Relaxed surfaces of PbRu3O8 (Immm)

Miller indices refer to the conventional cell with roughly a = 6.3 Å, b = 6.6 Å, c = 6.6 Å. A slab's termination, or an adsorbate's site, needn't be the most stable one. Unless it was free, the lattice is the bulk crystal's, which may come from another functional.

A (111) slab (48 O, 6 Pb and 18 Ru atoms, net moment 8 μB), relaxed in r2SCAN:
72
Lattice="9.1305 0 0 4.5297 8.0084 0 0 0 26.0965" pbc="T T F"
O 10.272 3.708 6.41
O 10.744 6.64 7.188
O 8.915 1.334 7.717
Ru 9.893 2.85 7.81
Pb 4.593 2.578 8.053
O 4.317 6.651 8.123
O 6.78 2.794 8.279
Ru 11.672 6.66 8.597
O 2.27 2.311 8.695
O 9.043 3.635 9.283
O 6.674 7.579 9.312
Ru 7.925 1.97 9.399
Ru 5.514 5.998 9.379
Pb 8.635 6.077 9.447
O 4.411 4.305 9.461
O 6.906 0.236 9.625
O 11.168 5.433 9.894
O 4.284 1.288 10.02
Ru 2.279 1.214 10.309
O 9.46 1.202 10.456
O 6.844 5.113 10.465
O 4.321 6.298 10.833
O 6.832 2.311 11.034
Ru 3.328 4.63 11.109
Ru 5.637 0.595 11.213
O 2.279 2.937 11.409
O 9.105 6.948 11.421
O 2.227 0.145 11.942
O 4.867 3.979 12.137
Ru 6.874 4.034 12.073
O 8.728 4.049 12.08
Pb 4.572 7.971 12.218
O 11.501 7.779 12.392
O 4.551 0.943 12.755
O 11.403 5.017 12.837
Ru 10.191 3.438 12.982
Ru 8.035 7.274 13.115
O 9.145 1.76 13.342
O 6.823 5.694 13.26
O 6.724 2.933 13.705
Pb 4.523 2.74 13.879
O 4.228 6.732 13.959
O 9.497 6.662 14.017
Ru 11.352 6.677 14.024
O 2.338 2.558 14.155
O 9.12 3.764 14.676
O 6.816 7.774 14.687
Ru 8.059 2.108 14.883
Ru 5.767 6.081 14.988
O 6.863 0.392 15.063
O 4.774 4.414 15.263
O 4.236 1.501 15.641
O 11.381 5.599 15.631
Ru 2.286 1.489 15.788
O 9.412 1.416 16.077
O 7.058 5.279 16.203
O 6.79 2.467 16.472
Pb 9.59 4.634 16.65
O 4.683 6.406 16.636
Ru 5.771 0.733 16.697
Ru 3.581 4.713 16.717
O 2.421 3.133 16.785
O 9.183 7.076 16.813
O 2.296 0.392 17.402
Ru 6.553 4.051 17.5
O 11.446 7.918 17.817
Pb 9.102 0.125 18.043
O 4.778 4.061 17.974
Ru 8.332 7.861 18.287
O 4.781 1.369 18.379
O 7.481 4.072 18.909
O 7.954 7.004 19.687

A (211) slab (32 O, 4 Pb and 12 Ru atoms, net moment 4.4 μB), relaxed in r2SCAN with the first 20 atoms held:
48
Lattice="5.6272 0 0 0.1142 9.2352 0 0 0 26.4517" pbc="T T F"
O 1.65 3.677 11.326
O 4.505 3.195 11.467
O 4.505 7.743 11.506
O 1.87 8.292 11.56
O 0.138 5.538 12.394
O 3.131 6.087 12.448
O 3.017 1.4 12.487
O 0.244 0.918 12.628
Ru 4.686 2.286 13.306
Pb 1.895 4.595 13.296
Ru 4.73 6.904 13.287
Ru 1.952 9.212 13.296
O 3.545 8.272 13.964
O 0.658 3.103 14.145
O 0.772 7.79 14.105
O 3.651 3.652 14.199
O 1.919 0.897 15.033
O 4.912 1.447 15.087
O 4.911 5.995 15.126
O 2.139 5.513 15.267
O 2.152 0.931 7.394
O 5.036 1.284 7.589
Pb 3.739 4.67 7.939
Ru 0.967 2.16 8.241
Ru 3.622 0.266 8.277
O 2.602 3.096 8.892
O 5.585 3.721 8.866
O 2.977 7.929 9.021
O 1.247 1.394 9.929
O 4.151 5.58 9.908
Pb 0.381 8.399 9.942
O 3.932 0.971 9.952
O 1.325 6.003 10.03
Ru 0.095 4.628 10.639
Ru 2.852 2.276 10.718
Ru 2.971 6.908 10.696
Ru 0.882 2.395 15.856
Ru 0.799 6.968 15.926
Ru 3.716 4.487 15.953
Pb 3.592 0.557 16.637
O 2.469 3.152 16.582
O 5.285 3.545 16.556
O 2.501 7.687 16.742
O 5.487 8.208 16.709
O 1.025 5.962 17.613
O 3.821 5.304 17.754
Ru 2.658 6.551 18.208
O 2.607 7.359 19.669

A (010) slab (32 O, 4 Pb and 12 Ru atoms, net moment 8.5 μB), relaxed in r2SCAN:
48
Lattice="6.4311 0 0 0 6.4814 0 0 0 26.8354" pbc="T T F"
O 3.216 3.241 7.309
O 0 3.241 7.38
Pb 0 0 7.779
Ru 1.649 3.241 8.449
Ru 4.782 3.241 8.449
O 1.798 1.302 8.501
O 4.633 1.302 8.501
O 1.798 5.179 8.501
O 4.633 5.179 8.501
Ru 3.216 0 8.73
O 3.216 3.241 9.667
O 0 3.241 9.792
O 0 0 10.501
O 3.216 0 10.6
Ru 1.544 0 11.74
Ru 4.887 0 11.74
O 1.466 1.936 11.765
O 4.965 1.936 11.765
Ru 0 3.241 11.774
Pb 3.216 3.241 11.791
O 1.466 4.546 11.765
O 4.965 4.546 11.765
O 0 0 12.915
O 3.216 0 13.055
O 0 3.241 13.78
O 3.216 3.241 13.92
Pb 0 0 15.045
Ru 3.216 0 15.061
O 1.75 1.305 15.07
O 4.681 1.305 15.07
Ru 1.671 3.241 15.095
Ru 4.76 3.241 15.095
O 1.75 5.176 15.07
O 4.681 5.176 15.07
O 0 3.241 16.235
O 3.216 3.241 16.335
O 3.216 0 17.044
O 0 0 17.169
Ru 0 3.241 18.106
O 1.417 1.938 18.335
O 5.014 1.938 18.335
O 1.417 4.543 18.335
O 5.014 4.543 18.335
Ru 1.566 0 18.386
Ru 4.865 0 18.386
Pb 3.216 3.241 19.057
O 0 0 19.527
O 3.216 0 19.455

A (231) slab (48 O, 6 Pb and 18 Ru atoms, net moment 9.5 μB), relaxed in r2SCAN:
72
Lattice="5.6272 0 0 -1.8368 13.9651 0 0 0 24.3383" pbc="T T F"
O 4.031 1.155 6.741
O 0.35 10.536 6.945
O 3.706 4.034 7.246
Pb -0.969 8.607 7.421
O 0.673 4.24 7.751
O 0.368 13.368 7.844
Ru 3.744 2.343 7.892
Ru 4.827 5.44 7.881
O 2.864 11.47 7.974
Ru 1.015 11.775 7.956
O 3.289 6.642 8.103
O 0.441 6.923 8.208
O 5.198 2.188 9.097
O 2.017 8.877 9.105
Pb -1.805 13.795 9.205
O 2.507 2.229 9.343
Ru 1.976 7.018 9.444
Ru 0.911 3.502 9.481
O -0.997 9.284 9.502
O -0.579 4.759 9.625
Ru 2.929 10.382 9.634
O 1.274 11.568 9.839
O 2.033 5.064 9.899
O 4.073 11.758 10.284
O 3.534 7.072 10.725
O -0.114 13.856 10.851
O 0.758 7.301 11.098
O 4.405 0.298 11.198
Ru 2.778 1.41 11.32
Pb 3.641 4.97 11.294
Ru -0.872 8.449 11.309
O 1.145 2.703 11.403
O 3.175 9.576 11.408
Ru -0.048 11.979 11.428
O 3.981 2.888 11.819
O 0.122 10.055 11.842
O -0.178 4.954 12.496
O 1.59 12.121 12.52
Ru -0.008 3.03 12.91
O 2.395 5.433 12.93
O -1.202 12.307 12.935
Ru 0.816 6.56 13.029
Pb 1.929 10.039 13.044
Ru 2.792 13.599 13.018
O 3.002 0.746 13.14
O -0.814 7.708 13.24
O 0.057 1.153 13.487
O 2.036 7.937 13.613
O 1.498 3.251 14.054
O 3.538 9.945 14.439
O 4.297 3.441 14.5
Ru 2.642 4.628 14.704
O 0.522 10.25 14.713
O 0.941 5.725 14.836
Ru 3.595 7.992 14.894
Ru -0.967 11.507 14.858
O 3.063 12.78 14.995
Pb 1.748 1.214 15.133
O 3.554 6.132 15.233
O 0.373 12.821 15.242
O -0.498 8.086 16.13
O 2.282 8.368 16.235
Ru 4.556 3.234 16.382
O 2.706 3.539 16.364
Ru 1.827 12.666 16.446
O 5.202 1.641 16.495
Ru 0.743 9.569 16.457
O -0.73 10.769 16.588
Pb 0.912 6.402 16.918
O 1.865 10.975 17.092
O -0.407 4.474 17.393
O 1.54 13.854 17.598

A (112) slab (64 O, 8 Pb and 24 Ru atoms, net moment 8 μB), relaxed in r2SCAN with the first 36 atoms held:
96
Lattice="9.2007 0 0 0.2104 11.2524 0 0 0 25.013" pbc="T T F"
Pb 4.706 3.76 10.711
Pb 4.811 9.386 10.711
O 5.929 1.98 11.063
O 6.034 7.606 11.063
O 1.015 4.487 11.223
O 1.121 10.113 11.223
Ru 8.174 4.706 11.378
Ru 8.279 10.332 11.378
O 1.329 1.626 11.566
O 6.218 4.968 11.563
O 1.434 7.252 11.566
O 6.324 10.595 11.563
Ru 2.353 0.013 12.035
Ru 2.458 5.639 12.035
O 7.793 0.684 12.508
O 3.482 4.027 12.505
O 7.898 6.31 12.508
O 3.587 9.653 12.505
Ru 5.837 0.946 12.693
Ru 5.943 6.572 12.693
O 3.795 1.166 12.847
O 3.9 6.792 12.847
O 8.082 3.672 13.008
O 8.187 9.298 13.008
Pb 0.105 1.893 13.36
Pb 0.21 7.519 13.36
O 1.329 0.114 13.712
O 1.434 5.74 13.712
O 5.616 2.62 13.872
O 5.721 8.246 13.872
Ru 3.574 2.84 14.027
Ru 3.679 8.466 14.027
O 1.618 3.102 14.212
O 6.034 5.385 14.215
O 1.723 8.728 14.212
O 6.139 11.011 14.215
O 6.437 4.909 6.064
O 6.542 10.535 6.064
Ru 5.639 4.873 7.526
O 3.799 5.233 7.461
Ru 5.744 10.499 7.526
O 3.905 10.859 7.461
Pb 0.006 0.007 7.629
Pb 0.111 5.633 7.629
O 7.852 1.988 7.769
O 7.957 7.614 7.769
O 1.172 3.897 8.5
O 1.278 9.523 8.5
O 5.455 0.855 8.561
O 5.56 6.481 8.561
O 1.495 1.255 8.739
O 1.601 6.881 8.739
Ru 3.4 0.962 8.848
O 5.957 3.572 8.838
Ru 3.506 6.589 8.848
O 6.062 9.198 8.838
Ru 7.066 1.891 9.366
Ru 7.171 7.517 9.366
O 3.169 2.694 9.695
O 3.274 8.32 9.695
O 7.988 0.233 9.763
O 8.093 5.859 9.763
Ru 1.193 2.886 9.965
Ru 1.298 8.512 9.965
O 8.398 3.013 10.263
O 8.504 8.639 10.263
O 3.476 5.559 10.368
O 3.581 11.185 10.368
Ru 6.956 3.772 14.693
Ru 7.061 9.398 14.693
O 8.032 2.169 15.222
O 3.351 4.414 15.242
O 8.137 7.795 15.222
O 3.456 10.04 15.242
Ru 1.392 4.676 15.317
Ru 1.497 10.302 15.317
O 8.516 4.923 15.477
O 8.622 10.549 15.477
O 3.359 1.706 15.585
O 3.464 7.332 15.585
Pb 4.788 -0.001 16.319
O 6.157 3.683 16.307
Pb 4.893 5.625 16.319
O 6.262 9.309 16.307
O 0.956 0.81 16.38
O 1.061 6.436 16.38
Ru 8.221 0.854 16.546
Ru 8.326 6.48 16.546
O 1.393 3.712 16.961
O 1.498 9.338 16.961
Ru 2.202 2.089 17.078
Ru 2.307 7.715 17.078
O 7.557 0.741 18.061
O 7.662 6.367 18.061
O 3.098 1.648 18.434
O 3.203 7.275 18.434

A (011) slab (48 O, 6 Pb and 18 Ru atoms, net moment 8.5 μB), relaxed in r2SCAN with the first 28 atoms held:
72
Lattice="5.6272 0 0 -1.7226 10.5553 0 0 0 28.2723" pbc="T T F"
O 3.871 0.91 11.827
O 2.197 3.315 11.827
O 0.196 6.188 11.827
O 4.149 8.592 11.827
O 4.969 3.46 12.308
O 1.294 8.738 12.308
O 1.237 0.861 12.377
O 3.189 6.139 12.377
Ru 2.836 0.029 13.201
Ru 1.011 2.649 13.201
Ru -0.839 5.307 13.201
Ru 2.964 7.927 13.201
O 2.61 1.817 14.025
O -1.065 7.095 14.025
O 0.83 4.496 14.094
O 2.782 9.774 14.094
O -0.024 1.768 14.575
O 3.602 4.641 14.575
O 1.928 7.046 14.575
O -0.072 9.919 14.575
Ru 0.057 0.04 15.51
Pb 3.847 2.679 15.51
Ru 2.009 5.317 15.51
Pb 0.172 7.956 15.51
O 4.091 0.716 16.445
O 2.091 3.589 16.445
O 0.416 5.993 16.445
O 4.043 8.867 16.445
O 1.967 3.35 7.231
O 0.273 6.277 7.332
O 3.826 0.713 7.446
O 4.972 3.681 7.706
O 3.109 5.976 7.742
O 1.624 8.854 7.672
Ru 1.706 7.133 7.925
O 0.976 0.861 8.035
Ru 0.986 2.801 8.472
Ru 2.679 0.256 8.563
Ru 4.707 5.313 8.59
O 0.722 4.498 9.392
O 2.502 1.879 9.578
O -0.856 6.948 9.608
O -0.306 2.159 9.929
O 1.753 7.234 9.858
O 0.265 9.613 9.88
O 3.66 4.351 9.984
Pb 3.823 10.485 10.607
Ru 3.827 2.647 10.934
Pb 1.954 5.279 10.932
Ru 0.133 7.908 10.857
O 1.241 0.877 16.918
O 3.192 6.152 16.917
O 4.926 3.433 17.256
O 1.248 8.71 17.259
Ru 2.923 0.075 17.813
Ru 1.063 2.732 17.845
Ru -0.753 5.352 17.813
Ru 3.015 8.009 17.843
O 2.791 1.931 18.494
O -0.885 7.208 18.49
O 0.849 4.543 18.743
O 2.803 9.82 18.742
O 0.095 1.993 19.373
O 3.841 4.692 19.372
O 2.05 7.27 19.373
O 0.168 9.97 19.373
Ru 3.969 2.841 19.629
Ru 0.295 8.119 19.622
Pb 5.54 0.07 20.506
Pb 1.863 5.35 20.507
O 3.684 2.117 21.171
O 0.009 7.387 21.162

A (100) slab (32 O, 4 Pb and 12 Ru atoms, net moment 7.6 μB), relaxed in r2SCAN:
48
Lattice="6.4814 0 0 0 6.5798 0 0 0 27.2589" pbc="T T F"
O 1.759 3.282 7.506
O 4.539 3.282 7.492
Ru 6.375 3.282 7.553
Pb 1.013 6.572 8.318
Ru 3.153 3.282 8.807
O 3.147 1.325 8.985
O 6.395 2.002 8.96
O 6.395 4.563 8.96
O 3.147 5.24 8.985
O 1.86 3.282 10.337
O 4.49 3.282 10.311
Ru 3.338 6.572 10.375
Ru 6.418 3.282 10.483
O 1.343 6.572 10.523
O 5.191 6.572 10.53
Ru 6.475 6.572 11.92
O 3.269 1.168 11.985
O 6.464 2.007 12.038
Pb 3.204 3.282 12.037
O 6.464 4.558 12.038
O 3.269 5.396 11.985
O 1.301 6.572 13.425
O 5.167 6.572 13.421
Ru 6.471 3.282 13.65
Ru 3.23 6.572 13.554
O 1.927 3.282 13.782
O 4.542 3.282 13.778
O 3.224 1.268 15.165
O 0.028 2.106 15.218
O 0.028 4.458 15.218
O 3.224 5.297 15.165
Pb 6.445 6.572 15.166
Ru 3.234 3.282 15.283
O 1.95 3.282 16.673
O 4.584 3.282 16.681
Ru 3.177 6.572 16.721
Ru 0.097 3.282 16.828
O 1.249 6.572 16.892
O 5.1 6.572 16.867
O 3.155 1.273 18.244
O 6.388 1.95 18.219
O 6.388 4.614 18.219
O 3.155 5.292 18.244
Ru 6.394 6.572 18.396
Pb 4.254 3.282 18.886
O 1.299 6.572 19.712
Ru 3.134 6.572 19.651
O 5 6.572 19.698

A (141) slab (56 O, 7 Pb and 21 Ru atoms, net moment 15.5 μB), relaxed in r2SCAN with the first 33 atoms held:
84
Lattice="9.1305 0 0 4.4941 9.7049 0 0 0 25.915" pbc="T T F"
Ru 5.69 1.066 11.026
O 9.095 4.693 10.967
O 6.795 7.126 10.986
O 2.165 0.299 11.302
Pb 0 0 11.41
O 11.46 9.406 11.518
O 6.83 2.579 11.834
Ru 7.935 8.639 11.794
O 4.53 5.012 11.853
O 4.193 7.666 12.145
O 9.396 7.449 12.223
Ru 11.36 7.557 12.184
O 4.565 0.398 12.515
O 2.265 2.831 12.534
Ru 5.654 6.476 12.573
O 11.26 5.709 12.85
Pb 9.095 5.41 12.957
O 6.93 5.111 13.065
Ru 3.405 4.344 13.342
O 9.131 0.717 13.4
O 6.795 7.989 13.381
Ru 6.83 3.263 13.731
O 8.794 3.371 13.692
O 4.867 3.154 13.77
Ru 1.124 2.181 14.121
O 4.53 5.808 14.062
O 11.36 8.241 14.081
O 6.73 1.415 14.397
Pb 4.565 1.115 14.505
O 2.401 0.816 14.613
Ru 8.006 0.049 14.889
O 2.265 3.694 14.929
O 9.095 6.127 14.948
O 0.487 0.29 6.73
O 11.87 8.243 7.631
O 11.364 5.709 8.051
Pb 9.264 8.617 8.154
Ru 5.767 9.644 8.154
O 6.942 8.159 8.251
O 9.094 3.791 8.688
O 4.943 6.159 8.69
Pb 4.558 3.726 8.826
Ru 3.39 7.186 8.803
O 2.186 1.333 8.885
O 8.781 6.514 8.946
Ru 6.834 6.451 9.259
Ru 10.182 5.14 9.372
O 4.589 8.771 9.418
O 6.806 1.829 9.564
O 6.656 4.554 9.704
O 2.453 3.924 9.919
Ru 7.942 3.223 10.202
O 9.086 9.274 10.24
O 11.36 6.841 10.26
O 4.267 2.268 10.59
O 9.437 2.039 10.712
Ru 2.296 2.16 10.703
O 8.742 8.793 15.252
O 4.784 8.578 15.402
Ru 6.769 8.707 15.357
O 6.832 3.983 15.559
O 9.156 1.551 15.653
Ru 10.184 7.539 15.701
O 6.624 6.865 16.04
O 11.507 6.279 16.203
O 4.503 2.028 16.419
O 11.295 9.087 16.443
Ru 7.96 5.515 16.493
Ru 2.29 4.407 16.665
O 9.485 4.295 16.921
O 4.21 4.67 16.859
Pb 4.603 6.95 17.1
O 6.855 9.592 17.068
Ru 5.676 3.412 17.249
O 9.037 6.903 17.17
O 6.906 1.861 17.407
O 2.297 2.736 17.605
Ru 3.505 1.262 17.815
Pb 9.173 2.179 17.798
O 6.847 4.806 17.915
Ru 6.508 0.152 18.151
O 9.23 9.685 18.484
O 4.748 2.687 18.667
O 12.192 9.49 19.288

A (123) slab (48 O, 6 Pb and 18 Ru atoms, net moment 4.6 μB), relaxed in r2SCAN with the first 27 atoms held:
72
Lattice="5.6272 0 0 -2.1243 14.0163 0 0 0 24.6552" pbc="T T F"
O 1.122 0.317 10.491
O -0.416 7.488 10.478
Pb 1.78 4.05 10.687
O 3.977 0.612 10.896
O 2.439 7.783 10.884
Ru 2.62 9.822 11.119
O 3.536 5.218 11.27
O 2.845 11.781 11.308
Ru -0.057 1.559 11.557
O 0.543 5.352 11.805
O -0.148 11.916 11.843
Ru 0.769 7.312 11.994
O 1.536 2.505 12.217
O 0.95 9.35 12.229
Pb 1.608 13.083 12.426
O 4.391 2.8 12.623
O 3.805 9.646 12.635
Ru 4.572 4.839 12.857
O 5.489 0.235 13.009
O -0.83 6.798 13.047
Ru -0.229 10.592 13.295
O 2.496 0.369 13.544
O 1.804 6.933 13.582
Ru 2.721 2.329 13.733
O 2.902 4.367 13.968
O 1.364 11.538 13.955
Pb 3.561 8.1 14.165
O 0.59 6.573 6.413
Pb 0.033 0.094 6.858
O 1.324 11.025 6.896
O 0.338 3.729 7.336
O 1.809 0.829 7.728
Ru 0.651 5.541 7.72
O 4.381 1.296 8.189
O 3.487 7.717 8.388
Ru 1.751 11.686 8.398
Ru 4.599 3.176 8.623
Pb -0.224 8.983 8.623
O 3.413 12.517 8.614
O 4.673 5.238 8.725
O 1.947 5.636 9.068
Ru 2.731 0.767 9.311
O 2.83 2.756 9.332
O 0.543 12.766 9.332
O 1.493 10.257 9.645
Ru 3.588 6.639 9.828
O -1.433 10.313 9.972
O -0.019 2.879 10.119
Ru -1.185 12.267 10.29
O -1.448 11.853 14.301
O 0.126 4.673 14.469
Ru -1.228 13.887 14.573
O 1.126 1.853 14.834
O -0.27 9.337 14.76
Ru 1.771 5.522 15.052
O 3.793 1.913 15.241
O 2.661 13.405 15.56
O 2.574 9.346 15.711
Ru 2.696 11.387 15.697
O 3.464 6.516 15.822
O 0.733 6.953 16.12
Ru 0.78 9.11 16.236
O -0.233 13.722 16.197
Pb -0.023 3.144 16.28
Ru 3.511 0.455 16.434
O 1.879 4.439 16.481
O 1.047 10.996 16.526
O 3.783 11.377 16.994
Ru -0.846 6.698 17.133
O -0.456 8.509 17.538
O 3.91 1.069 17.952
O -0.784 5.65 18.425

A (123) slab (48 O, 6 Pb and 18 Ru atoms, net moment 6.8 μB), relaxed in r2SCAN with the first 27 atoms held:
72
Lattice="5.6272 0 0 -2.1243 14.0163 0 0 0 24.6552" pbc="T T F"
O 1.122 0.317 10.491
O -0.416 7.488 10.478
Pb 1.78 4.05 10.687
O 3.977 0.612 10.896
O 2.439 7.783 10.884
Ru 2.62 9.822 11.119
O 3.536 5.218 11.27
O 2.845 11.781 11.308
Ru -0.057 1.559 11.557
O 0.543 5.352 11.805
O -0.148 11.916 11.843
Ru 0.769 7.312 11.994
O 1.536 2.505 12.217
O 0.95 9.35 12.229
Pb 1.608 13.083 12.426
O 4.391 2.8 12.623
O 3.805 9.646 12.635
Ru 4.572 4.839 12.857
O 5.489 0.235 13.009
O -0.83 6.798 13.047
Ru -0.229 10.592 13.295
O 2.496 0.369 13.544
O 1.804 6.933 13.582
Ru 2.721 2.329 13.733
O 2.902 4.367 13.968
O 1.364 11.538 13.955
Pb 3.561 8.1 14.165
O 0.59 6.58 6.417
Pb 0.031 0.099 6.856
O 1.325 11.032 6.895
O 0.332 3.728 7.331
O 1.809 0.828 7.727
Ru 0.647 5.539 7.718
O 4.38 1.297 8.192
O 3.479 7.712 8.384
Ru 1.752 11.681 8.401
Ru 4.598 3.178 8.623
Pb -0.23 8.973 8.624
O 3.412 12.517 8.614
O 4.667 5.237 8.723
O 1.941 5.628 9.069
Ru 2.731 0.766 9.311
O 2.831 2.754 9.338
O 0.544 12.764 9.334
O 1.486 10.255 9.645
Ru 3.584 6.635 9.824
O -1.435 10.313 9.973
O -0.016 2.878 10.117
Ru -1.185 12.268 10.288
O -1.458 11.852 14.303
O 0.123 4.674 14.469
Ru -1.228 13.896 14.579
O -0.27 9.295 14.728
O 1.13 1.854 14.844
Ru 1.77 5.523 15.054
O 3.803 1.906 15.25
O 2.601 9.368 15.616
O 2.663 13.411 15.554
Ru 2.721 11.386 15.654
O 3.446 6.504 15.765
O 0.727 6.961 16.144
Ru 0.787 9.085 16.238
O -0.226 13.702 16.193
Pb -0.025 3.147 16.278
Ru 3.513 0.45 16.442
O 1.883 4.445 16.486
O 1.046 10.92 16.527
O 3.725 11.381 17.01
Ru -0.889 6.667 17.113
O -0.614 8.486 17.453
O 3.903 1.048 17.966
O -0.81 5.661 18.436

A (332) slab (64 O, 8 Pb and 24 Ru atoms, net moment 8.9 μB), relaxed in r2SCAN with the first 41 atoms held:
96
Lattice="9.2007 0 0 0.1052 10.755 0 0 0 26.6695" pbc="T T F"
O 5.511 0.38 11.145
O 5.929 6.104 11.134
Ru 2.353 3.913 11.256
O 7.977 1.722 11.379
O 8.396 7.445 11.367
O 3.377 2.278 11.642
Ru 1.237 7.33 11.61
Pb 0 0 11.949
O 3.193 7.193 11.9
O 6.113 3.562 11.998
Ru 8.069 3.425 12.288
O 5.929 8.477 12.256
O 0.91 3.31 12.531
O 1.329 9.033 12.519
Ru 6.953 6.842 12.642
O 3.377 4.651 12.764
O 3.795 10.375 12.753
O 7.977 5.208 13.028
Ru 5.837 10.26 12.996
Pb 4.6 2.929 13.335
O 7.793 10.123 13.286
O 1.513 6.491 13.384
O 1.224 0.651 13.642
Ru 3.468 6.354 13.674
O 5.824 1.208 13.905
O 5.511 6.239 13.916
Ru 2.353 9.772 14.028
O 8.29 2.549 14.139
O 7.977 7.581 14.15
Ru 1.132 2.434 14.382
O 3.377 8.137 14.413
O 3.087 2.297 14.671
Pb 9.201 5.859 14.721
O 6.113 9.421 14.77
O 5.824 3.581 15.028
Ru 8.069 9.284 15.06
O 1.224 4.137 15.291
O 0.91 9.169 15.302
Ru 6.848 1.946 15.413
O 3.69 5.478 15.525
O 3.377 10.51 15.536
O 5.388 8.862 6.39
O 2.67 8.163 7.486
Ru 6.172 9.555 7.694
O 7.969 9.163 7.762
O 1.265 10.604 7.953
Pb 4.088 2.941 8.141
O 5.932 0.491 8.233
Ru 2.161 9.217 8.712
O 8.469 1.649 8.788
O 7.913 6.66 8.785
Pb 0.099 4.911 8.883
Ru 1.108 1.442 8.967
O 3.207 1.235 9.068
O 6.146 8.542 9.272
O 5.958 2.725 9.39
Ru 8.099 8.284 9.513
Ru 6.972 1.058 9.834
O 1.43 3.141 9.759
O 0.925 8.312 9.831
O 3.911 4.409 10.013
Pb 4.288 7.096 9.965
O 3.501 9.506 9.971
O 8.05 10.162 10.24
Ru 5.951 4.381 10.329
O 7.906 4.274 10.494
O 1.57 0.464 10.567
O 1.357 5.58 10.749
Ru 3.513 0.464 10.901
Ru 5.627 5.376 15.812
O 7.85 0.282 15.908
O 1.351 1.567 16.144
O 7.619 5.482 16.139
Ru 3.401 1.563 16.362
O 1.237 6.435 16.448
O 5.294 1.397 16.533
O 5.75 7.138 16.695
Pb 4.983 9.517 16.717
O 8.353 8.291 16.822
O 7.772 2.738 16.863
Ru 2.157 4.753 16.878
O 3.149 3.152 17.175
Ru 1.168 8.328 17.163
O 3.117 8.085 17.437
O 5.961 4.61 17.478
Ru 7.957 4.399 17.702
Pb 9.188 1.043 17.779
O 0.65 4.203 17.895
Ru 7.124 7.366 17.923
O 1.287 9.919 17.948
O 3.189 5.372 18.458
O 7.946 5.987 18.754
O 1.28 7.444 18.918
Ru 3.071 7.047 19
O 6.597 8.453 19.117
O 3.857 7.72 20.308

A (213) slab (48 O, 6 Pb and 18 Ru atoms, net moment 4.2 μB), relaxed in r2SCAN with the first 26 atoms held:
72
Lattice="5.6272 0 0 1.6084 14.0849 0 0 0 24.827" pbc="T T F"
O 1.122 1.509 10.696
O 4.797 8.476 10.67
O 3.977 1.934 10.964
O 1.804 8.8 11.117
Ru 5.57 3.057 11.227
Ru 4.572 6.586 11.22
Pb 3.561 10.1 11.227
Ru 2.549 13.614 11.233
O 5.317 11.4 11.336
O 1.536 4.181 11.489
O 4.391 4.606 11.757
O 2.324 11.724 11.783
O 2.902 6.559 12.426
O 6.578 13.526 12.401
O 5.757 6.984 12.694
O 3.585 13.85 12.848
Pb 3.733 1.065 12.957
Ru 2.721 4.579 12.963
Ru 1.723 8.107 12.957
Ru 6.352 11.636 12.951
O 5.489 2.365 13.066
O 3.316 9.231 13.22
O 2.496 2.689 13.513
O 6.171 9.656 13.487
O 1.123 4.491 14.131
O 4.683 11.609 14.157
O 2.438 10.912 6.291
O 3.853 6.34 6.562
Pb 1.625 13.799 7.307
O 3.808 1.202 7.7
O 5.333 12.569 7.702
Ru 3.774 7.297 7.942
Ru 2.529 10.532 7.911
O 5.279 8.392 8.015
O 0.941 1.614 8.185
O 2.42 8.623 8.267
Pb 1.643 5.129 8.593
Ru 4.793 2.449 8.691
O 3.005 3.333 8.972
O 6.624 10.549 9.034
O 3.829 10.982 9.164
Ru 2.565 1.513 9.355
O 5.649 3.922 9.465
Ru 6.348 8.52 9.528
Ru 5.41 12.19 9.459
O 3.581 6.393 9.556
O 7.007 13.248 9.657
O 6.169 6.653 9.988
O 4.147 13.647 9.973
O 1.859 12.025 14.378
O 3.901 4.755 14.547
Ru 0.906 2.625 14.644
Ru 3.391 13.017 14.745
O 1.569 7.498 14.826
Ru 4.669 9.731 14.776
O 3.393 0.1 15.025
O 0.649 0.607 15.184
O 4.496 7.826 15.49
O 4.708 2.461 15.659
Pb 5.907 5.821 15.765
O 3.039 9.682 15.836
Ru 4.692 0.653 16.239
Ru 3.355 4.05 16.159
Ru 2.796 7.752 16.17
O 5.715 10.188 16.176
O 1.897 2.944 16.251
O 2.528 5.767 16.526
O 3.352 12.531 16.468
Pb 1.895 10.849 17.323
O 4.297 4.126 17.578
O 2.261 8.204 17.74
O 4.845 0.272 17.846

A (213) slab (48 O, 6 Pb and 18 Ru atoms, net moment 5.6 μB), relaxed in r2SCAN with the first 26 atoms held:
72
Lattice="5.6272 0 0 1.6084 14.0849 0 0 0 24.827" pbc="T T F"
O 1.122 1.509 10.696
O 4.797 8.476 10.67
O 3.977 1.934 10.964
O 1.804 8.8 11.117
Ru 5.57 3.057 11.227
Ru 4.572 6.586 11.22
Pb 3.561 10.1 11.227
Ru 2.549 13.614 11.233
O 5.317 11.4 11.336
O 1.536 4.181 11.489
O 4.391 4.606 11.757
O 2.324 11.724 11.783
O 2.902 6.559 12.426
O 6.578 13.526 12.401
O 5.757 6.984 12.694
O 3.585 13.85 12.848
Pb 3.733 1.065 12.957
Ru 2.721 4.579 12.963
Ru 1.723 8.107 12.957
Ru 6.352 11.636 12.951
O 5.489 2.365 13.066
O 3.316 9.231 13.22
O 2.496 2.689 13.513
O 6.171 9.656 13.487
O 1.123 4.491 14.131
O 4.683 11.609 14.157
O 2.448 10.925 6.296
O 3.89 6.305 6.586
Pb 7.194 13.801 7.246
O 3.793 1.198 7.669
O 5.331 12.545 7.699
Ru 3.776 7.285 7.949
Ru 2.538 10.523 7.911
O 5.273 8.389 8.02
O 0.922 1.583 8.178
O 2.418 8.615 8.258
Pb 1.626 5.132 8.58
Ru 4.771 2.425 8.714
O 2.978 3.298 8.94
O 6.631 10.543 9.036
O 3.834 10.971 9.167
Ru 2.531 1.475 9.329
O 5.665 3.904 9.455
Ru 6.349 8.518 9.527
Ru 5.425 12.177 9.459
O 3.565 6.386 9.563
O 7.016 13.242 9.648
O 6.158 6.649 9.985
O 4.164 13.637 9.976
O 1.859 12.026 14.382
O 3.901 4.755 14.549
Ru 0.903 2.625 14.639
Ru 3.394 13.016 14.743
O 1.577 7.493 14.828
Ru 4.669 9.731 14.775
O 3.401 0.1 15.026
O 0.657 0.612 15.186
O 4.499 7.826 15.489
O 4.715 2.466 15.66
Pb 5.909 5.826 15.763
O 3.036 9.684 15.832
Ru 4.698 0.655 16.24
Ru 3.359 4.057 16.167
Ru 2.8 7.755 16.175
O 5.713 10.186 16.176
O 1.905 2.951 16.25
O 2.527 5.762 16.532
O 3.357 12.533 16.468
Pb 1.898 10.855 17.316
O 4.301 4.122 17.584
O 2.271 8.205 17.747
O 4.844 0.271 17.846
